Relaxed structures from a DFT study of an O vacancy in amorphous In-Ga-Zn oxide (In:Ga:Zn = 1:4:1)

They can include metastable forms and reference structures, such as a clean host or a free molecule. Learned potentials proposed many of the starting structures, and made any amorphous part.

A periodic cell (Ga48In12O101Zn12, charge +2), relaxed in HSE06:
173
Lattice="12.9534 0 0 0 12.9534 0 0 0 12.9534" pbc="T T T"
O 11.448 9.07 0.128
Ga 6.381 4.636 0.345
O 1.589 8.879 0.311
Ga 0.092 9.927 0.339
O 8.615 8.916 0.647
O 9.706 6.387 0.789
O 2.552 3.384 0.878
Ga 2.887 5.275 0.986
O 7.017 6.233 1.323
Ga 9.639 12.429 1.442
O 1.203 0.08 1.475
In 7.222 1.895 1.531
Zn 10.348 8.148 1.505
Zn 7.2 9.991 1.457
O 9.196 1.249 1.747
In 2.968 11.956 1.703
O 5.945 3.512 1.783
O 10.289 3.644 1.751
O 3.557 6.742 1.93
Zn 5.388 7.083 1.946
Zn 2.681 8.574 1.937
O 12.689 2.524 2.01
In 12.387 4.563 1.962
O 0.421 10.615 2.047
O 11.34 12.923 2.036
O 8.245 11.507 2.216
O 1.352 5.29 2.323
O 3.675 10.193 2.318
Ga 10.94 1.893 2.406
In 1.747 1.98 2.401
In 9.303 5.321 2.688
O 6.232 8.803 2.786
O 3.503 0.715 2.856
Ga 12.874 12.279 2.873
O 11.186 8.676 3.107
O 6.572 0.79 3.246
O 1.518 8.013 3.365
Zn 6.051 4.43 3.465
O 11.285 5.513 3.491
O 8.85 7.251 3.523
In 0.058 9.351 3.73
Ga 4.912 1.403 3.782
Ga 1.748 6.281 3.805
Ga 7.673 12.292 3.788
O 7.978 4.184 3.893
Zn 4.791 9.852 3.868
O 0.965 0.429 4.011
O 5.804 6.324 4.026
Ga 7.125 7.637 3.954
O 1.655 3.038 4.234
O 4.735 3.178 4.201
O 11.169 1.948 4.265
O 12.244 11.278 4.389
Ga 10.005 8.384 4.456
O 6.614 11.118 4.74
O 3.178 5.565 4.803
O 9.157 12.692 4.804
Zn 0.101 1.984 4.913
Ga 3.147 3.712 4.976
O 9.245 9.934 5.048
Zn 2.587 12.801 4.967
Ga 11.764 5.917 5.197
O 4.02 8.443 5.168
O 3.632 11.097 5.178
O 0.645 6.139 5.368
Ga 4.522 6.707 5.37
O 4.405 0.807 5.501
Ga 10.01 1.256 5.463
Ga 8.007 3.922 5.705
O 11.094 7.588 5.71
O 7.298 8.159 5.699
O 1.064 9.63 5.684
Ga 0.143 11.208 6.028
Ga 10.031 11.386 6.013
Ga 2.884 9.609 6.072
Ga 7.566 9.972 6.056
O 9.044 2.498 6.347
In 5.295 11.941 6.268
O 11.359 4.704 6.503
O 8.529 5.494 6.486
O 1.401 12.415 6.599
O 3.471 3.13 6.695
O 6.526 3.263 6.683
O 10.691 0.119 6.794
Ga 5.089 2.056 6.818
O 12.887 2.024 6.868
O 5.374 6.066 6.911
O 11.555 10.603 6.871
O 5.955 10.095 7.038
Ga 1.218 6.185 7.144
O 6.528 0.513 7.186
O 8.726 10.935 7.308
In 7.228 6.858 7.362
In 11.611 8.683 7.508
O 2.894 6.703 7.617
Ga 12.336 3.619 7.688
Ga 0.912 0.705 7.813
O 1.076 4.443 7.782
O 2.945 9.64 7.92
In 7.755 2.08 7.997
In 9.996 5.495 7.991
O 0.089 7.281 8.077
O 4.411 12.158 8.14
Ga 2.448 3.297 8.225
Ga 4.279 5.731 8.357
O 10.188 7.564 8.442
Ga 11.165 0.265 8.543
O 4.932 1.818 8.663
O 7.37 8.466 8.688
Ga 6.206 9.85 8.813
O 1.751 1.799 8.983
O 8.813 3.572 9.047
O 12.838 12.533 8.967
Ga 5.857 0.076 9.065
O 11.434 4.443 9.11
Zn 3.332 8.11 9.08
Ga 3.494 10.96 9.085
Ga 8.728 11.227 9.132
O 11.494 1.951 9.218
O 3.707 4.234 9.231
O 8.2 6.121 9.187
O 12.59 9.586 9.502
O 6.952 11.38 9.492
O 4.796 6.794 9.748
Ga 8.87 7.943 9.706
O 9.971 12.483 9.724
O 7.388 1.014 9.757
Ga 0.165 7.853 9.85
Ga 4.834 2.986 10.044
Ga 10.341 3.197 10.031
O 4.734 9.731 9.985
O 9.286 9.785 10.137
Ga 0.435 11.126 10.152
O 2.257 11.666 10.219
Ga 7.946 4.756 10.395
O 1.904 8.009 10.369
Zn 0.187 1.898 10.507
O 6.529 3.452 10.525
O 4.882 12.648 10.661
O 12.331 6.632 10.979
O 1.022 3.658 11.129
Ga 3.169 0.216 11.241
O 3.885 2.172 11.346
O 9.771 4.592 11.312
Ga 10.271 0.292 11.435
Ga 7.463 1.955 11.371
O 9.422 1.962 11.38
O 9.455 7.468 11.44
Ga 5.354 6.617 11.526
Ga 0.434 5.273 11.728
O 11.879 1.003 11.784
O 1.623 1.089 11.767
O 7.14 5.68 11.795
O 6.643 8.074 11.754
Ga 5.369 9.388 11.765
Ga 10.695 6.137 12.037
O 0.059 11.222 11.963
Ga 2.353 2.804 12.112
Ga 2.384 7.767 12.094
In 9.816 9.796 12.086
O 4.173 8.062 12.271
Ga 5.595 12.395 12.355
O 1.96 6.006 12.47
O 9.746 11.902 12.611
O 6.795 0.767 12.704
O 4.693 5.269 12.711
Zn 0.22 0.075 12.796
Ga 8.019 7.19 12.847
O 6.056 10.685 12.85
O 7.696 3.248 12.88
Zn 9.652 3.394 12.924
O 12.025 5.088 12.943
O 3.828 12.545 12.918

A periodic cell (Ga48In12O101Zn12, charge +2), relaxed in r2SCAN:
173
Lattice="12.9534 0 0 0 12.9534 0 0 0 12.9534" pbc="T T T"
O 12.131 5.27 0.047
O 6.048 10.608 0.043
O 6.708 0.597 0.114
O 3.657 12.304 0.142
O 1.655 8.987 0.208
O 11.485 9.038 0.187
Ga 0.107 9.947 0.319
Ga 6.306 4.6 0.382
O 8.62 8.856 0.719
O 2.626 3.36 0.811
O 9.672 6.336 0.767
Ga 2.934 5.26 0.952
O 7.011 6.165 1.332
Zn 10.373 8.049 1.526
Ga 9.536 12.424 1.495
O 1.105 0.186 1.619
Zn 7.199 9.895 1.578
O 10.202 3.614 1.708
In 7.171 1.968 1.758
Zn 2.758 8.584 1.831
O 5.866 3.56 1.889
In 12.367 4.57 1.947
In 2.743 11.845 1.927
O 11.274 0.006 1.975
O 9.084 1.214 1.957
O 3.528 6.695 2.047
O 0.506 10.674 2.03
O 12.63 2.528 2.052
Zn 5.392 6.996 2.126
In 1.755 2.113 2.277
O 1.416 5.134 2.32
O 8.216 11.437 2.309
Ga 10.856 1.913 2.43
O 3.685 10.149 2.438
In 9.19 5.302 2.655
O 6.218 8.743 2.906
Ga 12.708 12.245 2.886
O 3.338 0.624 3.098
O 1.439 8.013 3.121
O 11.165 8.552 3.146
O 6.498 0.744 3.369
O 11.225 5.583 3.353
Zn 5.931 4.442 3.607
Ga 1.901 6.344 3.616
O 8.777 7.208 3.595
In 0.029 9.329 3.688
Ga 4.839 1.329 3.886
O 7.911 4.085 3.88
Ga 7.648 12.26 3.863
Zn 4.814 9.817 3.98
Ga 7.065 7.575 4.13
O 1.585 2.825 4.234
O 5.726 6.298 4.201
O 11.11 1.913 4.292
O 4.624 3.114 4.263
O 11.942 11.153 4.274
O 0.752 0.013 4.358
Ga 9.948 8.365 4.491
O 3.171 5.526 4.729
Zn 0.029 1.844 4.903
Ga 2.992 3.713 4.924
O 6.623 11.107 4.874
O 9.112 12.714 4.885
Ga 11.846 6.002 4.997
O 9.263 9.945 5.096
Zn 2.644 12.788 5.08
O 0.699 6.28 5.195
O 3.956 8.409 5.218
O 3.727 11.111 5.283
Ga 9.932 1.304 5.538
O 1.074 9.812 5.533
O 4.477 0.79 5.66
Ga 7.986 3.925 5.713
Ga 4.308 6.665 5.704
Ga 0.173 11.476 5.75
O 11.026 7.526 5.774
O 7.347 8.19 5.824
Ga 10.088 11.416 6.018
Ga 2.854 9.646 6.073
O 11.378 4.713 6.207
Ga 7.624 9.998 6.169
O 8.481 5.535 6.424
O 9.033 2.57 6.474
In 5.371 11.96 6.457
O 6.469 3.154 6.583
O 3.283 3.23 6.675
Ga 4.865 2.257 6.778
O 11.697 10.803 6.829
O 1.5 12.396 6.751
O 10.646 0.195 6.859
O 12.83 1.998 6.859
O 5.458 5.985 7.03
Ga 1.28 6.232 6.973
O 6.048 10.115 7.218
O 3.031 6.602 7.33
In 11.779 8.885 7.434
O 8.841 10.887 7.391
Ga 12.277 3.672 7.472
In 7.24 6.9 7.46
O 6.772 0.278 7.614
In 10.185 5.873 7.605
O 0.978 4.526 7.657
Ga 0.899 0.717 7.863
O 0.176 7.355 7.943
O 2.912 9.512 7.92
In 7.604 2.107 8.076
Ga 2.308 3.404 8.259
O 4.385 12.058 8.305
O 10.333 7.797 8.415
O 4.696 1.748 8.531
Ga 11.123 0.395 8.598
Ga 4.697 5.423 8.622
O 11.307 4.577 8.789
Zn 3.298 7.848 8.881
O 7.39 8.459 8.881
O 1.627 1.892 9.023
Ga 6.282 9.907 9.006
O 8.473 6.152 9.102
Ga 3.461 10.767 9.128
O 12.783 12.621 9.076
Ga 5.727 0.071 9.248
Ga 8.759 11.268 9.19
O 11.452 2.071 9.313
O 3.517 4.209 9.325
O 8.624 3.366 9.367
O 6.078 4.31 9.383
O 12.591 9.575 9.489
Ga 9.015 8 9.714
O 7.012 11.461 9.738
O 4.73 6.822 9.809
Ga 0.172 7.811 9.762
O 9.906 12.614 9.775
Ga 4.926 2.915 9.933
Ga 10.372 3.448 9.896
O 6.667 1.59 10.102
Ga 7.718 4.826 10.129
O 4.776 9.734 10.104
O 9.37 9.84 10.198
Ga 0.335 11.139 10.164
O 1.927 7.938 10.26
O 2.201 11.47 10.273
Zn 0.193 1.952 10.536
O 12.359 6.559 10.865
O 4.794 12.621 10.879
O 1.077 3.648 11.183
O 9.993 4.501 11.375
Ga 3.021 12.783 11.388
Ga 10.34 0.247 11.535
O 4.269 2.478 11.532
O 9.495 7.457 11.456
Ga 5.32 6.607 11.567
Ga 7.432 1.677 11.732
O 9.27 1.704 11.721
Ga 0.504 5.289 11.734
O 7.092 5.55 11.714
O 11.929 1.049 11.815
O 1.768 1.091 11.774
O 6.637 8.003 11.85
Ga 5.373 9.35 11.87
Ga 2.57 2.818 11.989
Ga 10.741 6.115 12.025
Ga 2.389 7.807 12.001
O 0.006 11.301 11.995
In 9.811 9.773 12.176
O 4.158 8.047 12.367
O 1.999 6.06 12.477
Ga 5.464 12.306 12.606
O 9.753 11.854 12.69
O 4.657 5.303 12.79
Zn 0.241 0.167 12.871
O 7.52 3.19 12.867
Zn 9.579 3.319 12.874
Ga 8.03 7.14 12.868

A periodic cell (Ga48In12O101Zn12, charge +2), relaxed in HSE06:
173
Lattice="12.9534 0 0 0 12.9534 0 0 0 12.9534" pbc="T T T"
O 6.051 10.598 0.021
O 6.696 0.594 0.086
O 12.156 5.338 0.093
O 3.665 12.278 0.119
O 1.641 8.962 0.208
O 11.482 9.042 0.164
Ga 0.108 9.94 0.31
Ga 6.311 4.595 0.378
O 8.622 8.864 0.706
O 2.623 3.354 0.826
O 9.664 6.334 0.786
Ga 2.933 5.263 0.958
O 6.993 6.179 1.299
Zn 10.389 8.05 1.511
Ga 9.554 12.433 1.511
O 1.127 0.185 1.61
Zn 7.21 9.911 1.576
In 7.166 1.937 1.725
O 10.216 3.617 1.726
Zn 2.73 8.595 1.84
O 9.088 1.225 1.939
O 5.912 3.552 1.89
In 2.774 11.874 1.918
O 11.275 0.021 2.016
In 12.382 4.571 1.959
O 3.519 6.707 2.046
O 0.491 10.673 2.012
O 12.637 2.539 2.092
Zn 5.387 7.008 2.114
In 1.756 2.108 2.284
O 1.422 5.139 2.325
O 8.226 11.454 2.32
O 3.657 10.167 2.446
Ga 10.858 1.922 2.456
In 9.235 5.306 2.683
O 6.224 8.754 2.906
Ga 12.728 12.248 2.881
O 3.362 0.637 3.075
O 1.427 8.013 3.139
O 11.165 8.582 3.132
O 6.506 0.748 3.358
O 11.253 5.591 3.364
Zn 5.966 4.438 3.604
Ga 1.902 6.347 3.617
O 8.789 7.215 3.604
In 0.03 9.342 3.677
Ga 4.851 1.336 3.882
O 7.941 4.13 3.907
Ga 7.66 12.273 3.874
Zn 4.798 9.813 3.974
Ga 7.072 7.581 4.12
O 1.609 2.822 4.23
O 5.733 6.307 4.183
O 0.77 0.027 4.337
O 11.099 1.921 4.315
O 4.639 3.118 4.254
O 11.978 11.155 4.267
Ga 9.956 8.393 4.479
O 3.173 5.532 4.732
Zn 0.037 1.844 4.892
Ga 3.012 3.716 4.912
O 6.634 11.13 4.886
O 9.116 12.72 4.907
Ga 11.854 6.039 5.008
O 9.262 9.957 5.104
Zn 2.645 12.789 5.087
O 0.708 6.279 5.204
O 3.955 8.411 5.223
O 3.733 11.117 5.295
O 1.092 9.818 5.52
O 4.488 0.791 5.649
Ga 9.939 1.301 5.567
Ga 7.995 3.928 5.728
Ga 4.323 6.67 5.683
O 11.049 7.574 5.753
O 7.344 8.196 5.814
Ga 0.175 11.458 5.751
Ga 10.074 11.416 6.05
Ga 2.859 9.651 6.074
O 11.368 4.761 6.214
Ga 7.622 10.001 6.163
O 9.026 2.566 6.489
O 8.476 5.533 6.455
In 5.377 11.964 6.457
O 6.47 3.149 6.577
O 3.285 3.22 6.66
O 1.468 12.417 6.74
Ga 4.867 2.25 6.776
O 11.691 10.774 6.812
O 10.634 0.185 6.889
O 12.797 2.01 6.854
O 5.458 6.019 7.024
Ga 1.285 6.236 6.978
O 6.053 10.122 7.211
O 3.037 6.584 7.349
Ga 12.269 3.692 7.442
In 7.238 6.918 7.45
In 11.762 8.869 7.445
O 8.836 10.876 7.408
O 6.756 0.303 7.607
O 0.969 4.526 7.639
In 10.164 5.853 7.634
Ga 0.86 0.725 7.858
O 0.181 7.362 7.944
O 2.925 9.513 7.918
In 7.588 2.123 8.079
Ga 2.293 3.396 8.23
O 4.398 12.051 8.299
O 10.319 7.775 8.416
O 4.676 1.747 8.525
Ga 11.109 0.379 8.628
Ga 4.652 5.443 8.59
O 11.277 4.533 8.771
Zn 3.283 7.85 8.892
O 7.392 8.46 8.874
O 1.593 1.903 9.004
Ga 6.289 9.911 8.993
O 8.447 6.149 9.103
Ga 3.476 10.765 9.122
O 12.776 12.606 9.068
Ga 5.724 0.082 9.238
Ga 8.763 11.244 9.208
O 3.489 4.213 9.293
O 6.039 4.304 9.323
O 11.421 2.038 9.361
O 8.602 3.37 9.39
O 12.587 9.562 9.488
Ga 9.004 7.979 9.725
O 7.017 11.461 9.724
O 4.71 6.804 9.816
Ga 0.167 7.8 9.766
O 9.919 12.57 9.803
Ga 4.886 2.932 9.908
Ga 10.355 3.43 9.911
O 6.661 1.596 10.086
Ga 7.65 4.824 10.089
O 4.792 9.738 10.098
O 9.355 9.813 10.221
Ga 0.342 11.125 10.15
O 1.915 7.942 10.272
O 2.207 11.463 10.254
Zn 0.178 1.962 10.552
O 12.36 6.538 10.858
O 4.792 12.63 10.867
O 1.059 3.641 11.228
O 10.079 4.454 11.415
Ga 3.021 12.766 11.374
O 4.261 2.52 11.519
O 9.483 7.418 11.462
Ga 10.345 0.241 11.55
Ga 5.313 6.587 11.57
Ga 7.428 1.681 11.713
O 9.26 1.681 11.722
O 7.052 5.513 11.686
O 11.933 1.031 11.839
O 1.787 1.084 11.763
Ga 0.5 5.292 11.754
O 6.637 7.977 11.844
Ga 5.386 9.329 11.856
Ga 2.565 2.814 12.005
Ga 10.741 6.098 12.042
Ga 2.393 7.797 12.005
O 0.034 11.283 11.98
In 9.81 9.782 12.184
O 4.16 8.044 12.351
O 2.009 6.052 12.473
Ga 5.468 12.291 12.579
O 9.781 11.847 12.715
O 4.653 5.302 12.815
Zn 0.272 0.144 12.852
O 7.52 3.177 12.859
Zn 9.575 3.294 12.892
Ga 8.032 7.145 12.878

A periodic cell (Ga48In12O101Zn12, charge +2), relaxed in r2SCAN:
173
Lattice="12.9534 0 0 0 12.9534 0 0 0 12.9534" pbc="T T T"
O 12.13 5.264 0.021
O 6.745 0.586 0.107
O 6.024 10.579 0.062
O 3.717 12.506 0.128
O 1.672 8.972 0.188
O 11.493 9.01 0.168
Ga 0.114 9.923 0.305
Ga 6.335 4.608 0.386
O 8.632 8.851 0.701
O 2.651 3.342 0.758
O 9.672 6.323 0.756
Ga 2.954 5.245 0.917
O 6.995 6.18 1.318
Zn 10.38 8.043 1.512
Ga 9.556 12.411 1.467
O 1.117 0.151 1.612
Zn 7.213 9.883 1.57
O 10.234 3.603 1.683
In 7.203 1.967 1.75
Zn 2.768 8.586 1.814
O 9.117 1.209 1.915
O 5.88 3.554 1.885
In 12.391 4.556 1.918
In 2.801 11.868 1.854
O 12.658 2.513 1.998
O 3.546 6.681 2.008
O 0.491 10.638 2.021
O 11.294 12.934 1.961
Zn 5.398 7.009 2.137
In 1.773 2.086 2.241
O 1.444 5.114 2.292
O 8.23 11.432 2.282
Ga 10.89 1.894 2.4
O 3.704 10.16 2.396
In 9.23 5.287 2.643
O 6.231 8.741 2.91
Ga 12.728 12.216 2.876
O 3.357 0.627 3.082
O 1.468 8.002 3.112
O 11.194 8.522 3.131
O 11.258 5.559 3.341
O 6.529 0.743 3.352
Zn 5.952 4.439 3.605
Ga 1.92 6.329 3.593
O 8.796 7.191 3.572
In 0.049 9.312 3.687
O 7.94 4.071 3.85
Ga 7.679 12.252 3.842
Ga 4.865 1.32 3.86
Zn 4.814 9.814 3.964
Ga 7.088 7.565 4.122
O 1.601 2.813 4.194
O 5.745 6.292 4.203
O 11.143 1.908 4.262
O 4.653 3.102 4.286
O 11.944 11.144 4.284
O 0.771 12.943 4.351
Ga 9.973 8.339 4.475
O 3.196 5.52 4.704
O 9.154 12.705 4.843
Zn 0.058 1.823 4.893
Ga 2.994 3.711 4.895
O 6.661 11.107 4.861
Ga 11.87 5.987 4.988
O 9.29 9.932 5.041
Zn 2.676 12.771 5.055
O 0.723 6.261 5.181
O 3.982 8.406 5.223
O 3.767 11.105 5.268
Ga 9.966 1.291 5.51
O 1.117 9.815 5.511
O 4.522 0.778 5.632
Ga 8.032 3.911 5.683
Ga 4.313 6.657 5.716
Ga 0.211 11.468 5.744
O 11.05 7.511 5.762
O 7.393 8.174 5.812
Ga 10.153 11.392 5.944
Ga 2.89 9.653 6.086
Ga 7.667 9.988 6.144
O 11.402 4.699 6.199
O 9.058 2.548 6.448
O 8.513 5.523 6.397
In 5.419 11.959 6.443
O 6.503 3.165 6.544
Ga 4.878 2.297 6.691
O 3.275 3.235 6.651
O 1.543 12.392 6.739
O 10.708 0.176 6.806
O 12.88 2.001 6.845
O 11.737 10.791 6.824
O 5.466 5.956 7.043
Ga 1.292 6.238 6.966
O 6.091 10.103 7.193
O 3.041 6.62 7.313
O 8.911 10.85 7.345
In 7.259 6.874 7.438
In 11.788 8.883 7.443
Ga 12.299 3.662 7.467
O 6.897 0.209 7.629
In 10.207 5.857 7.594
O 0.992 4.535 7.666
Ga 0.935 0.707 7.854
O 0.19 7.358 7.937
O 2.948 9.55 7.936
In 7.593 2.095 8.043
Ga 2.312 3.399 8.247
O 4.456 12.049 8.291
O 4.813 1.737 8.426
O 10.345 7.777 8.403
Ga 11.142 0.367 8.557
Ga 4.729 5.39 8.649
O 11.317 4.556 8.783
Zn 3.338 7.871 8.867
O 7.403 8.427 8.864
O 1.663 1.878 9.018
Ga 6.295 9.872 8.982
O 8.484 6.12 9.088
Ga 8.802 11.228 9.138
O 12.807 12.628 9.061
Ga 5.829 0 9.239
Ga 3.49 10.816 9.162
O 11.454 2.048 9.279
O 8.623 3.339 9.339
O 3.544 4.162 9.325
O 6.076 4.277 9.457
O 12.656 9.601 9.477
Ga 9.025 7.976 9.698
O 7.068 11.4 9.726
O 9.918 12.595 9.733
O 4.741 6.806 9.803
Ga 0.202 7.832 9.754
Ga 4.928 2.827 9.889
Ga 10.371 3.417 9.873
O 6.638 1.586 10.123
Ga 7.749 4.801 10.141
O 4.79 9.703 10.085
O 1.959 7.921 10.247
O 9.415 9.811 10.165
Ga 0.418 11.167 10.164
O 2.26 11.612 10.265
Zn 0.163 1.9 10.512
O 12.358 6.584 10.846
O 4.883 12.506 10.848
O 1.02 3.667 11.117
Ga 3.163 0.116 11.326
O 3.997 2.122 11.292
O 9.98 4.492 11.343
O 9.499 7.446 11.442
Ga 10.332 0.222 11.497
Ga 5.345 6.588 11.554
Ga 7.459 1.665 11.727
O 9.285 1.703 11.672
Ga 0.493 5.311 11.698
O 7.128 5.551 11.719
O 11.902 1.028 11.82
O 1.659 1.085 11.793
O 6.655 7.998 11.821
Ga 5.385 9.335 11.851
Ga 2.445 2.811 11.956
Ga 10.736 6.106 12.007
Ga 2.413 7.79 11.988
O 0.005 11.27 11.981
In 9.831 9.757 12.148
O 2.007 6.041 12.45
O 4.183 8.016 12.362
Ga 5.5 12.288 12.601
O 4.668 5.226 12.723
O 9.748 11.837 12.661
Zn 0.227 0.119 12.86
O 7.535 3.184 12.859
Zn 9.606 3.302 12.852
Ga 8.037 7.137 12.854

A periodic cell (Ga48In12O101Zn12, charge +2), relaxed in r2SCAN:
173
Lattice="12.9534 0 0 0 12.9534 0 0 0 12.9534" pbc="T T T"
O 6.025 10.562 0.136
O 6.751 0.586 0.197
O 1.708 8.977 0.191
O 11.528 9.002 0.164
O 3.722 12.529 0.181
Ga 0.145 9.92 0.312
Ga 6.355 4.612 0.428
O 2.679 3.328 0.729
O 8.664 8.838 0.708
O 9.704 6.314 0.751
Ga 2.98 5.235 0.907
O 7.022 6.18 1.355
Zn 10.422 8.032 1.505
Ga 9.569 12.4 1.49
O 1.125 0.149 1.628
Zn 7.249 9.859 1.602
O 10.257 3.594 1.674
In 7.245 1.998 1.817
Zn 2.81 8.596 1.818
O 9.14 1.2 1.944
O 5.879 3.558 1.931
In 12.409 4.547 1.9
In 2.796 11.855 1.888
O 12.674 2.506 1.994
O 3.565 6.671 2.018
O 0.527 10.637 2.029
O 11.31 12.921 1.975
In 1.79 2.084 2.219
Zn 5.418 7 2.184
O 1.469 5.101 2.278
O 8.25 11.419 2.313
Ga 10.911 1.887 2.409
O 3.725 10.165 2.446
In 9.254 5.296 2.627
O 6.258 8.735 2.943
Ga 12.746 12.21 2.889
O 3.366 0.63 3.096
O 1.485 7.999 3.089
O 11.222 8.531 3.125
O 11.287 5.567 3.32
O 6.558 0.743 3.389
Ga 1.96 6.333 3.565
O 8.822 7.19 3.592
Zn 5.984 4.426 3.661
In 0.081 9.307 3.698
O 7.994 4.052 3.814
Ga 4.881 1.296 3.867
Ga 7.698 12.239 3.873
Zn 4.864 9.843 4.007
O 1.596 2.816 4.167
O 5.778 6.28 4.243
Ga 7.117 7.561 4.154
O 11.162 1.894 4.273
O 11.973 11.129 4.293
O 4.661 3.084 4.362
O 0.799 12.928 4.367
Ga 10.003 8.349 4.47
O 3.227 5.529 4.691
Zn 0.077 1.807 4.891
Ga 2.96 3.734 4.878
O 6.673 11.113 4.908
O 9.176 12.692 4.87
Ga 11.899 5.998 4.966
O 9.298 9.925 5.051
Zn 2.713 12.769 5.09
O 0.753 6.257 5.162
O 4.025 8.416 5.239
O 3.82 11.125 5.326
Ga 9.992 1.279 5.536
O 1.164 9.818 5.515
Ga 8.139 3.908 5.649
O 4.563 0.789 5.651
Ga 4.327 6.663 5.745
O 11.093 7.525 5.75
O 7.381 8.174 5.849
Ga 0.244 11.464 5.752
Ga 10.176 11.377 5.957
Ga 2.935 9.662 6.107
O 11.439 4.709 6.181
Ga 7.677 9.982 6.178
O 6.567 3.232 6.419
O 8.577 5.538 6.357
Ga 4.9 2.441 6.535
O 9.086 2.534 6.47
In 5.465 12.011 6.527
O 3.237 3.255 6.633
O 10.749 0.156 6.817
O 12.906 2.006 6.846
O 11.769 10.785 6.827
O 1.569 12.392 6.756
Ga 1.304 6.255 6.952
O 5.47 5.945 7.089
O 3.04 6.668 7.291
O 6.117 10.133 7.257
Ga 12.326 3.667 7.448
In 7.295 6.82 7.437
In 11.808 8.882 7.449
O 8.958 10.801 7.367
In 10.248 5.851 7.586
O 7.03 0.109 7.745
O 1.001 4.563 7.685
Ga 0.957 0.713 7.861
O 0.204 7.359 7.94
In 7.467 2.11 8.022
O 3.007 9.579 7.958
O 5.119 1.917 8.273
Ga 2.321 3.422 8.253
O 10.376 7.76 8.401
O 4.503 12.15 8.384
Ga 11.16 0.339 8.574
Ga 4.795 5.375 8.72
O 11.313 4.51 8.766
Zn 3.355 7.874 8.869
O 7.432 8.366 8.874
O 1.703 1.882 9.012
Ga 6.332 9.798 9.026
O 8.528 6.077 9.086
O 12.841 12.629 9.078
Ga 3.551 10.842 9.184
Ga 8.849 11.195 9.151
O 11.465 2.01 9.309
O 8.589 3.279 9.337
O 3.585 4.137 9.325
Ga 5.982 12.828 9.368
O 12.688 9.6 9.485
O 6.113 4.291 9.566
Ga 9.062 7.943 9.7
Ga 10.344 3.368 9.832
O 4.743 6.811 9.838
Ga 0.22 7.829 9.759
O 7.133 11.298 9.82
O 9.958 12.555 9.761
Ga 4.976 2.791 9.87
O 4.815 9.69 10.111
O 6.615 1.525 10.206
Ga 7.826 4.781 10.203
O 9.47 9.773 10.164
Ga 0.456 11.164 10.174
O 1.977 7.904 10.252
O 2.299 11.607 10.288
Zn 0.173 1.879 10.521
O 12.373 6.568 10.839
O 4.935 12.431 10.934
O 1.051 3.655 11.089
O 3.985 2.059 11.222
O 9.923 4.479 11.299
Ga 3.203 0.098 11.35
O 9.521 7.422 11.444
Ga 10.347 0.212 11.519
Ga 5.377 6.593 11.579
O 9.278 1.679 11.702
Ga 0.515 5.294 11.68
O 1.672 1.063 11.798
Ga 7.453 1.645 11.797
O 7.169 5.57 11.764
O 6.676 8.012 11.837
O 11.908 1.031 11.851
Ga 2.462 2.785 11.93
Ga 5.4 9.344 11.889
Ga 10.743 6.072 11.986
Ga 2.437 7.784 11.992
O 0.03 11.267 11.989
In 9.857 9.749 12.153
O 4.203 8.013 12.39
O 2.016 6.036 12.453
O 4.695 5.222 12.739
O 9.759 11.824 12.683
Ga 5.511 12.279 12.703
Zn 9.631 3.286 12.846
Zn 0.242 0.112 12.871
O 7.547 3.185 12.901
O 12.126 5.186 12.929
Ga 8.059 7.128 12.861
